Relaxed structures from a DFT study of the hcp Ru(0001) / about 15 Å of melt-quenched TaN / hcp Ru(0001) junction

They can include metastable forms and reference structures, such as a clean host or a free molecule. Learned potentials proposed many of the starting structures, and made any amorphous part.

One of the parted halves (N41Ru60Ta40), relaxed in r2SCAN with the first 24 atoms held:
141
Lattice="9.3681 0 0 -4.6841 8.113 0 0 0 48" pbc="T T F"
Ru 3.123 0 6.5
Ru 7.807 0 6.5
Ru 0.781 1.352 6.5
Ru 5.465 1.352 6.5
Ru -1.561 2.704 6.5
Ru 3.123 2.704 6.5
Ru 0.781 4.057 6.5
Ru 5.465 4.057 6.5
Ru -1.561 5.409 6.5
Ru 3.123 5.409 6.5
Ru -3.903 6.761 6.5
Ru 0.781 6.761 6.5
Ru 0 0 8.631
Ru 4.684 0 8.631
Ru 2.342 1.352 8.631
Ru 7.026 1.352 8.631
Ru 0 2.704 8.631
Ru 4.684 2.704 8.631
Ru -2.342 4.057 8.631
Ru 2.342 4.057 8.631
Ru 0 5.409 8.631
Ru 4.684 5.409 8.631
Ru -2.342 6.761 8.631
Ru 2.342 6.761 8.631
Ru 3.132 8.1 10.743
Ru 3.112 0.014 10.76
Ru 0.782 1.36 10.764
Ru 5.455 1.366 10.759
Ru -1.558 2.712 10.764
Ru 3.121 2.695 10.761
Ru 0.775 4.054 10.781
Ru 5.457 4.063 10.76
Ru -1.562 5.396 10.752
Ru 3.119 5.398 10.771
Ru 0.777 6.765 10.754
Ru 5.447 6.756 10.763
Ru 7.036 1.31 12.813
Ru -2.347 6.741 12.823
Ru 0.01 0.019 12.86
Ru 4.673 0.017 12.861
Ru 2.317 1.374 12.926
Ru -0.008 2.687 12.934
Ru 4.684 2.725 12.909
Ru 2.352 4.029 12.899
Ru 7.002 4.049 12.904
Ru 0.002 5.444 12.881
Ru 4.662 5.408 12.925
Ru 2.329 6.748 12.877
Ru 7.755 2.696 14.948
Ru -1.668 8.058 14.933
Ru 5.575 1.424 14.955
Ru 0.738 4.108 14.974
Ru -1.504 5.384 14.966
Ru 2.998 5.357 15.036
Ru -3.887 6.842 14.983
Ru 0.795 6.813 15.048
Ru 3.17 8.017 14.976
Ru 3.211 2.626 15.075
Ru 5.51 4.138 15.115
Ru 0.711 1.428 15.262
Ta 4.365 0.52 16.988
N 6.184 4.752 17.084
Ta 4.36 6.024 17.146
Ta 1.636 3.07 17.24
N -0.091 1.849 17.303
N 3.566 2.484 17.282
Ta -1.145 3.76 17.29
Ta -2.151 6.619 17.326
Ta 7.557 0.667 17.363
Ta 0.953 5.871 17.426
Ta 5.516 2.955 17.673
N 2.67 6.665 18.088
N 2.914 0.193 18.61
N 5.601 0.991 18.624
N -0.943 5.497 18.679
N -3.775 6.592 18.798
Ta 0.732 0.549 18.862
N 1.527 2.58 19.199
N 7.39 3.155 19.204
Ta 3.412 2.016 19.514
N 4.651 3.684 19.51
N 8.268 0.459 19.664
Ta 6.413 4.909 19.687
Ta -0.382 7.243 19.793
Ta 0.168 4.078 20.089
Ta 2.526 6.76 20.092
Ta 6.717 1.563 20.271
N 1.887 4.85 20.725
Ta 3.855 4.454 21.338
N 1.16 7.71 21.296
N 0.264 2.521 21.407
N -1.693 7.672 21.382
N 3.049 2.362 21.508
N 5.928 4.91 21.59
Ta 1.436 0.995 21.925
N 3.389 6.396 22.136
Ta 4.355 0.817 22.224
N 6.989 2.221 22.225
Ta -1.721 5.845 22.245
Ta 1.315 5.592 22.629
Ta 7.343 0.114 22.852
Ta -0.635 2.661 23.18
Ta 5.896 3.674 23.23
N 0.081 0.669 23.516
Ta 2.882 3.058 23.513
N 2.786 0.947 23.625
N -0.34 6.3 23.691
N 5.606 0.709 23.894
N 0.899 3.957 23.884
N -3.195 5.646 24.126
Ta 3.856 5.758 24.176
Ta -3.035 7.595 24.596
Ta -0.965 4.806 24.985
Ta 4.273 1.352 25.196
Ta 1.494 7.357 25.19
Ta 8.648 0.715 25.534
N -0.752 2.745 25.54
Ta 1.821 4.371 25.702
N 2.602 2.506 25.971
Ta 5.698 4.523 25.978
N -1.626 7.977 26.027
N 3.7 5.186 26.231
N 0.585 5.931 26.311
N 5.225 2.593 26.473
N 2.714 7.723 26.85
N -1.758 4.785 27.01
Ta 2.07 1.046 27.391
Ta -0.469 3.042 27.51
Ta -0.979 6.738 27.468
Ta 4.693 6.835 27.458
N 0.097 1.116 27.602
Ta 3.722 3.61 27.761
N 1.375 3.971 27.885
Ta 1.913 6.141 27.952
Ta 5.576 1.417 28.054
N -2.818 7.071 28.269
N 3.644 1.64 28.512
Ta 6.241 4.585 28.618
N 7.092 2.762 28.678
N 0.537 7.335 28.655
N 4.096 5.345 28.812

One of the parted halves (N7Ru60Ta8), relaxed in r2SCAN with the first 24 atoms held:
75
Lattice="9.3681 0 0 -4.6841 8.113 0 0 0 48" pbc="T T F"
Ru 0.707 0.186 39.072
Ru 5.391 0.186 39.072
Ru 3.049 1.538 39.072
Ru 7.734 1.538 39.072
Ru 0.707 2.891 39.072
Ru 5.391 2.891 39.072
Ru -1.635 4.243 39.072
Ru 3.049 4.243 39.072
Ru 0.707 5.595 39.072
Ru 5.391 5.595 39.072
Ru -1.635 6.947 39.072
Ru 3.049 6.947 39.072
Ru 2.269 0.186 41.203
Ru 6.953 0.186 41.203
Ru -0.073 1.538 41.203
Ru 4.611 1.538 41.203
Ru 2.269 2.891 41.203
Ru 6.953 2.891 41.203
Ru -0.073 4.243 41.203
Ru 4.611 4.243 41.203
Ru -2.415 5.595 41.203
Ru 2.269 5.595 41.203
Ru -0.073 6.947 41.203
Ru 4.611 6.947 41.203
N 6.559 1.705 29.702
N -0.452 3.725 29.69
N 1.352 1.522 29.873
N 3.732 3.496 29.888
N 3.786 7.685 29.883
Ta -0.771 1.761 30.241
N 1.575 5.745 30.238
Ta 1.539 3.629 30.348
N -3.143 5.514 30.257
Ta 3.762 5.592 30.411
Ta 1.742 7.88 30.394
Ta 3.356 1.494 30.527
Ta 5.794 3.415 30.461
Ta -0.716 5.531 30.45
Ta -3.54 7.59 30.512
Ru -2.448 5.576 32.392
Ru 2.242 5.601 32.431
Ru 4.668 1.554 32.621
Ru 2.281 0.186 32.714
Ru -0.092 1.545 32.663
Ru 2.259 2.883 32.733
Ru 6.96 2.886 32.729
Ru -0.078 4.272 32.702
Ru -0.097 6.985 32.652
Ru 6.963 0.214 32.759
Ru 4.6 4.293 32.77
Ru 4.607 6.903 32.762
Ru 0.728 0.193 34.85
Ru 5.391 0.178 34.849
Ru 0.72 2.891 34.837
Ru 5.402 2.895 34.84
Ru -1.638 4.255 34.796
Ru 3.039 4.251 34.81
Ru 0.685 5.607 34.785
Ru 5.391 5.6 34.836
Ru -1.619 6.938 34.792
Ru 3.033 6.939 34.83
Ru 3.067 1.536 34.853
Ru 7.767 1.547 34.859
Ru 2.275 0.18 36.95
Ru 6.96 0.188 36.949
Ru -0.063 1.538 36.95
Ru 4.619 1.542 36.936
Ru 6.96 2.895 36.945
Ru -0.072 4.248 36.934
Ru -2.41 5.596 36.923
Ru 2.256 5.59 36.921
Ru -0.073 6.942 36.948
Ru 4.611 6.947 36.944
Ru 2.277 2.891 36.954
Ru 4.611 4.245 36.95

One of the parted halves (N40Ru60Ta39), relaxed in r2SCAN with the first 24 atoms held:
139
Lattice="9.3681 0 0 -4.6841 8.113 0 0 0 48" pbc="T T F"
Ru 3.123 0 6.5
Ru 7.807 0 6.5
Ru 0.781 1.352 6.5
Ru 5.465 1.352 6.5
Ru -1.561 2.704 6.5
Ru 3.123 2.704 6.5
Ru 0.781 4.057 6.5
Ru 5.465 4.057 6.5
Ru -1.561 5.409 6.5
Ru 3.123 5.409 6.5
Ru -3.903 6.761 6.5
Ru 0.781 6.761 6.5
Ru 0 0 8.631
Ru 4.684 0 8.631
Ru 2.342 1.352 8.631
Ru 7.026 1.352 8.631
Ru 0 2.704 8.631
Ru 4.684 2.704 8.631
Ru -2.342 4.057 8.631
Ru 2.342 4.057 8.631
Ru 0 5.409 8.631
Ru 4.684 5.409 8.631
Ru -2.342 6.761 8.631
Ru 2.342 6.761 8.631
Ru 3.125 2.714 10.746
Ru 7.808 0.004 10.75
Ru 0.77 1.352 10.759
Ru 5.481 1.362 10.762
Ru 7.797 2.705 10.754
Ru 0.771 4.052 10.762
Ru 5.472 4.069 10.775
Ru -1.569 5.404 10.758
Ru 3.131 5.401 10.761
Ru 0.782 6.75 10.761
Ru 5.46 6.757 10.766
Ru -1.56 8.106 10.75
Ru 4.701 0.01 12.839
Ru 2.341 1.351 12.831
Ru 4.687 2.715 12.843
Ru 0.011 0 12.895
Ru 7.036 1.372 12.931
Ru -0.024 2.698 12.879
Ru 2.318 4.058 12.889
Ru -0.011 5.391 12.869
Ru 4.677 5.415 12.947
Ru -2.361 6.746 12.889
Ru 2.354 6.756 12.864
Ru -2.331 4.039 12.963
Ru 3.139 0.02 14.863
Ru 3.08 2.692 14.945
Ru 0.799 6.733 14.948
Ru 5.46 4.072 15.049
Ru 3.029 5.416 14.999
Ru -1.564 5.497 15.033
Ru 3.145 8.084 14.996
Ru 0.85 1.265 15.054
Ru 5.45 1.331 15.056
Ru 7.726 2.662 15.117
Ru 0.738 4.024 15.091
Ru -3.885 6.768 15.108
N -0.044 2.529 16.271
N 1.801 6.154 16.693
Ta 4.522 2.698 17.133
Ta 6.332 0.093 17.202
Ta 6.422 4.956 17.322
Ta -1.935 7.945 17.286
Ta 1.71 3.003 17.422
N -3.813 6.953 17.387
Ta -0.173 0.775 17.589
Ta -0.008 5.652 17.554
Ta 3.676 6.004 17.583
N -1.295 4.207 18.01
N -0.036 7.649 18.198
N 3.221 1.629 18.386
N 3.168 4.235 18.547
N 5.695 3.175 18.758
N 7.222 0.986 18.883
N 0.253 2.45 19.049
Ta 7.572 3.01 19.47
Ta 4.995 1.094 19.581
N 0.459 5.549 19.568
Ta -3.376 6.751 19.587
Ta 1.759 1.287 19.758
Ta 1.678 4.105 19.976
Ta 4.62 4.449 20.047
Ta 3.05 7.357 19.968
N -2.238 4.889 20.597
N -1.7 7.959 20.652
N -4.546 8.039 20.811
Ta -0.694 6.257 20.889
N 1.185 7.896 21.02
N 4.537 2.467 21.216
N 2.903 5.665 21.315
N 7.678 2.354 21.448
N 1.663 2.65 21.499
Ta -0.001 1.471 22.232
Ta 3.11 1.168 22.333
Ta 5.942 1.513 22.41
Ta 4.778 6.483 22.427
Ta 3.346 3.835 22.481
Ta -1.767 4.148 22.599
N -0.04 5.392 22.574
Ta 1.677 6.663 22.689
N -2.73 5.99 23.106
N 3.295 8.008 23.207
N 1.37 0.539 23.364
N 4.618 0.185 23.564
N 6.13 3.148 23.69
N -0.301 2.875 23.776
N 4.071 5.274 23.885
Ta 0.192 4.776 24.547
Ta -2.152 7.524 24.505
N 1.727 6.256 24.775
Ta 4.652 2.078 24.859
Ta 1.462 2.171 24.88
Ta 5.943 4.906 24.879
Ta 7.631 2.571 25.332
Ta 3.442 7.532 25.318
N 6.475 0.977 25.451
Ta 2.977 4.542 25.49
N -3.828 6.955 25.577
N -1.073 5.958 25.679
Ta 0.411 7.576 25.65
N 3.093 0.869 25.86
N -0.193 1.175 26.036
Ta 3.003 2.234 27.354
Ta 0.338 2.786 27.372
Ta 5.817 4.095 27.44
Ta 6.755 0.642 27.486
N 7.36 2.714 27.508
Ta -3.965 7.615 27.496
Ta -0.853 6.045 27.663
N 3.801 4.152 27.793
N 3.487 7.282 27.841
N 0.523 7.487 27.804
Ta 2.299 5.437 27.9
N -2.845 5.971 28.097
N 1.45 1.238 28.241
N 0.379 4.675 28.212

One of the parted halves (N8Ru60Ta9), relaxed in r2SCAN with the first 24 atoms held:
77
Lattice="9.3681 0 0 -4.6841 8.113 0 0 0 48" pbc="T T F"
Ru 2.867 0.302 39.014
Ru 7.551 0.302 39.014
Ru 0.525 1.654 39.014
Ru 5.209 1.654 39.014
Ru 2.867 3.006 39.014
Ru 7.551 3.006 39.014
Ru 0.525 4.359 39.014
Ru 5.209 4.359 39.014
Ru -1.817 5.711 39.014
Ru 2.867 5.711 39.014
Ru 0.525 7.063 39.014
Ru 5.209 7.063 39.014
Ru 4.429 0.302 41.145
Ru 9.113 0.302 41.145
Ru 2.087 1.654 41.145
Ru 6.771 1.654 41.145
Ru -0.255 3.006 41.145
Ru 4.429 3.006 41.145
Ru 2.087 4.359 41.145
Ru 6.771 4.359 41.145
Ru -0.255 5.711 41.145
Ru 4.429 5.711 41.145
Ru -2.597 7.063 41.145
Ru 2.087 7.063 41.145
N 6.803 0.782 29.266
N 3.636 0.829 29.396
N 5.262 3.543 29.413
N -0.886 3.578 29.425
N 5.234 7.111 29.35
N 2.144 3.654 29.505
N 0.484 6.192 29.517
Ta 6.915 2.612 30.068
Ta 0.566 8.03 30.123
Ta 3.663 2.646 30.187
Ta 3.665 7.929 30.224
Ta 2.024 0.01 30.279
Ta 5.399 5.344 30.27
Ta 0.633 2.634 30.398
Ta -1.043 5.299 30.432
Ta 2.079 5.41 30.443
N 8.322 1.644 31.384
Ru 4.388 5.76 32.531
Ru -0.089 0.269 32.56
Ru 4.413 0.346 32.611
Ru 6.674 1.643 32.593
Ru 2.139 1.698 32.575
Ru 6.772 4.36 32.568
Ru -2.602 6.971 32.553
Ru 2.066 7.087 32.572
Ru 4.459 3.017 32.661
Ru -0.275 3.104 32.718
Ru 2.041 4.301 32.7
Ru -0.163 5.71 32.729
Ru 2.853 0.285 34.745
Ru 5.219 7.056 34.712
Ru 7.579 0.302 34.762
Ru 0.538 1.661 34.78
Ru 5.2 1.654 34.756
Ru 2.897 2.998 34.778
Ru 7.517 2.998 34.785
Ru 0.532 4.364 34.82
Ru 5.21 4.386 34.754
Ru -1.808 5.705 34.773
Ru 2.866 5.72 34.767
Ru 0.534 7.105 34.765
Ru 4.421 0.308 36.886
Ru 9.123 0.296 36.879
Ru 6.768 1.646 36.876
Ru 2.095 1.65 36.873
Ru -0.261 3.001 36.892
Ru 4.44 3.013 36.892
Ru 2.1 4.358 36.893
Ru 6.767 4.361 36.876
Ru -0.253 5.724 36.892
Ru 4.427 5.716 36.887
Ru -2.599 7.06 36.876
Ru 2.093 7.066 36.871
